Relaxed surfaces of CoZn3 (I4/mmm)

Miller indices refer to the conventional cell with roughly a = 3.6 Å, c = 15.2 Å. A slab's termination, or an adsorbate's site, needn't be the most stable one. Unless it was free, the lattice is the bulk crystal's, which may come from another functional.

A (114) slab (8 Co and 24 Zn atoms), relaxed in RPBE:
32
Lattice="5.3643 0 0 -2.6822 9.2438 0 0 0 20.6743" pbc="T T F"
Zn 2.682 1.533 6.912
Zn 1.275 3.807 6.946
Zn 4.089 3.807 6.946
Zn 2.682 6.069 6.918
Zn -1.354 8.416 6.89
Zn 1.354 8.416 6.89
Co 0 1.445 7.237
Co 0 6.142 7.302
Co 0 9.164 9.072
Zn 1.368 2.282 9.233
Zn 3.996 2.282 9.233
Zn -1.353 6.931 9.244
Zn 1.353 6.931 9.244
Zn 0 4.522 9.285
Co 2.682 4.696 9.27
Zn 2.682 9.223 9.286
Zn 1.314 0.769 11.441
Zn 4.05 0.769 11.441
Zn 2.682 3.071 11.389
Zn -1.353 5.364 11.43
Zn 1.353 5.364 11.43
Co 2.682 7.599 11.403
Zn 0 7.773 11.389
Co 0 3.131 11.601
Co 2.682 1.606 13.438
Co 0 6.153 13.371
Zn -1.276 8.487 13.728
Zn 1.276 8.487 13.728
Zn 0 1.518 13.762
Zn 1.354 3.879 13.783
Zn 4.01 3.879 13.783
Zn 2.682 6.226 13.756

A (114) slab with H added as an adsorbate (16 Co, 1 H and 48 Zn atoms, net moment 1.7 μB), relaxed in RPBE with the first 32 atoms held:
65
Lattice="2.6822 9.2438 0 -10.7287 0 0 0 0 20.6743" pbc="T T F"
Zn -6.719 8.416 5.64
Zn -4.01 8.416 5.64
Zn -1.354 8.416 5.64
Zn 1.354 8.416 5.64
Zn -8.047 1.533 5.662
Zn -2.682 1.533 5.662
Zn -9.453 3.807 5.696
Zn -6.64 3.807 5.696
Zn -4.089 3.807 5.696
Zn -1.275 3.807 5.696
Zn -8.047 6.069 5.668
Zn -2.682 6.069 5.668
Co -5.364 1.445 5.987
Co 0 1.445 5.987
Co -5.364 6.142 6.052
Co 0 6.142 6.052
Co -5.364 9.164 7.822
Co 0 9.164 7.822
Zn -9.361 2.282 7.983
Zn -6.732 2.282 7.983
Zn -3.996 2.282 7.983
Zn -1.368 2.282 7.983
Zn -5.364 4.522 8.035
Zn 0 4.522 8.035
Co -8.047 4.696 8.02
Co -2.682 4.696 8.02
Zn -6.718 6.931 7.994
Zn -4.011 6.931 7.994
Zn -1.353 6.931 7.994
Zn 1.353 6.931 7.994
Zn -8.047 9.223 8.036
Zn -2.682 9.223 8.036
Zn -8.049 3.072 10.139
Zn -2.683 3.085 10.121
Co -2.683 7.618 10.147
Zn -5.366 7.766 10.139
Zn -0.004 7.774 10.141
Zn -9.416 0.765 10.185
Zn -6.684 0.77 10.182
Zn -4.053 0.778 10.206
Zn -1.316 0.772 10.205
Zn -6.721 5.361 10.183
Zn -4.009 5.371 10.177
Zn -1.359 5.371 10.175
Zn 1.352 5.358 10.181
Co -8.053 7.599 10.159
Co -5.354 3.134 10.364
Co -0.014 3.128 10.366
Co -5.359 6.136 12.127
Co -0.008 6.154 12.112
Co -8.05 1.613 12.182
Co -2.682 1.7 12.216
Zn -5.383 1.51 12.498
Zn 0.015 1.506 12.502
Zn -9.363 3.879 12.548
Zn -6.738 3.875 12.548
Zn -4.066 3.918 12.533
Zn -1.296 3.925 12.534
Zn -8.056 6.231 12.501
Zn -2.676 6.251 12.491
Zn -6.641 8.481 12.466
Zn -4.094 8.49 12.461
Zn -1.271 8.511 12.485
Zn 1.27 8.501 12.487
H -2.679 2.766 13.413

A (114) slab with CH3 added as an adsorbate (1 C, 16 Co, 3 H and 48 Zn atoms, net moment 0.9 μB), relaxed in RPBE with the first 32 atoms held:
68
Lattice="2.6822 9.2438 0 -10.7287 0 0 0 0 20.6743" pbc="T T F"
Zn -6.719 8.416 5.64
Zn -4.01 8.416 5.64
Zn -1.354 8.416 5.64
Zn 1.354 8.416 5.64
Zn -8.047 1.533 5.662
Zn -2.682 1.533 5.662
Zn -9.453 3.807 5.696
Zn -6.64 3.807 5.696
Zn -4.089 3.807 5.696
Zn -1.275 3.807 5.696
Zn -8.047 6.069 5.668
Zn -2.682 6.069 5.668
Co -5.364 1.445 5.987
Co 0 1.445 5.987
Co -5.364 6.142 6.052
Co 0 6.142 6.052
Co -5.364 9.164 7.822
Co 0 9.164 7.822
Zn -9.361 2.282 7.983
Zn -6.732 2.282 7.983
Zn -3.996 2.282 7.983
Zn -1.368 2.282 7.983
Zn -5.364 4.522 8.035
Zn 0 4.522 8.035
Co -8.047 4.696 8.02
Co -2.682 4.696 8.02
Zn -6.718 6.931 7.994
Zn -4.011 6.931 7.994
Zn -1.353 6.931 7.994
Zn 1.353 6.931 7.994
Zn -8.047 9.223 8.036
Zn -2.682 9.223 8.036
Zn -8.047 3.071 10.125
Zn -2.684 3.077 10.123
Zn -5.368 7.777 10.132
Zn -9.418 0.77 10.189
Zn -6.678 0.77 10.185
Zn -4.049 0.771 10.17
Zn -1.32 0.772 10.167
Zn -6.721 5.358 10.161
Zn -4.01 5.36 10.162
Zn -1.335 5.379 10.214
Zn 1.332 5.376 10.212
Co -8.056 7.6 10.168
Co -2.679 7.601 10.169
Zn -0.005 7.753 10.158
Co -5.364 3.131 10.341
Co -0.004 3.135 10.354
Co -5.364 6.151 12.099
Co -8.04 1.602 12.185
Co -2.688 1.598 12.167
Co 0.005 6.149 12.291
Zn -1.292 8.515 12.435
Zn 1.291 8.514 12.42
Zn -5.371 1.53 12.507
Zn 0.006 1.519 12.505
Zn -9.346 3.85 12.48
Zn -1.383 3.843 12.482
Zn -6.707 3.88 12.529
Zn -4.02 3.874 12.524
Zn -7.994 6.227 12.456
Zn -2.732 6.224 12.46
Zn -6.629 8.495 12.477
Zn -4.089 8.494 12.464
C 0.009 6.059 14.359
H 0.01 5.028 14.748
H -0.879 6.557 14.773
H 0.894 6.559 14.779

A (114) slab with CH3 added as an adsorbate (1 C, 16 Co, 3 H and 48 Zn atoms), relaxed in RPBE with the first 32 atoms held:
68
Lattice="2.6822 9.2438 0 -10.7287 0 0 0 0 20.6743" pbc="T T F"
Zn -6.719 8.416 5.64
Zn -4.01 8.416 5.64
Zn -1.354 8.416 5.64
Zn 1.354 8.416 5.64
Zn -8.047 1.533 5.662
Zn -2.682 1.533 5.662
Zn -9.453 3.807 5.696
Zn -6.64 3.807 5.696
Zn -4.089 3.807 5.696
Zn -1.275 3.807 5.696
Zn -8.047 6.069 5.668
Zn -2.682 6.069 5.668
Co -5.364 1.445 5.987
Co 0 1.445 5.987
Co -5.364 6.142 6.052
Co 0 6.142 6.052
Co -5.364 9.164 7.822
Co 0 9.164 7.822
Zn -9.361 2.282 7.983
Zn -6.732 2.282 7.983
Zn -3.996 2.282 7.983
Zn -1.368 2.282 7.983
Zn -5.364 4.522 8.035
Zn 0 4.522 8.035
Co -8.047 4.696 8.02
Co -2.682 4.696 8.02
Zn -6.718 6.931 7.994
Zn -4.011 6.931 7.994
Zn -1.353 6.931 7.994
Zn 1.353 6.931 7.994
Zn -8.047 9.223 8.036
Zn -2.682 9.223 8.036
Zn -2.684 3.07 10.137
Co -8.041 7.609 10.133
Co -2.694 7.601 10.14
Zn -5.367 7.779 10.115
Zn -0.003 7.766 10.14
Zn -9.407 0.791 10.235
Zn -6.692 0.789 10.235
Zn -4.052 0.759 10.175
Zn -1.32 0.76 10.172
Zn -8.048 3.049 10.183
Zn -6.723 5.364 10.161
Zn -4.009 5.362 10.174
Zn -1.357 5.369 10.178
Zn 1.353 5.369 10.164
Co -5.357 3.131 10.348
Co -0.012 3.137 10.346
Co 0.002 6.141 12.127
Co -5.369 6.154 12.1
Co -2.687 1.602 12.174
Co -8.047 1.696 12.436
Zn -6.655 8.456 12.425
Zn -4.075 8.454 12.429
Zn -5.329 1.51 12.483
Zn -0.042 1.509 12.479
Zn -9.407 3.9 12.479
Zn -6.685 3.915 12.484
Zn -4.005 3.883 12.533
Zn -1.37 3.87 12.529
Zn -8.06 6.222 12.489
Zn -2.673 6.212 12.505
Zn -1.276 8.484 12.473
Zn 1.27 8.486 12.466
C -8.046 2.141 14.435
H -8.057 1.103 14.807
H -7.157 2.635 14.852
H -8.925 2.653 14.853
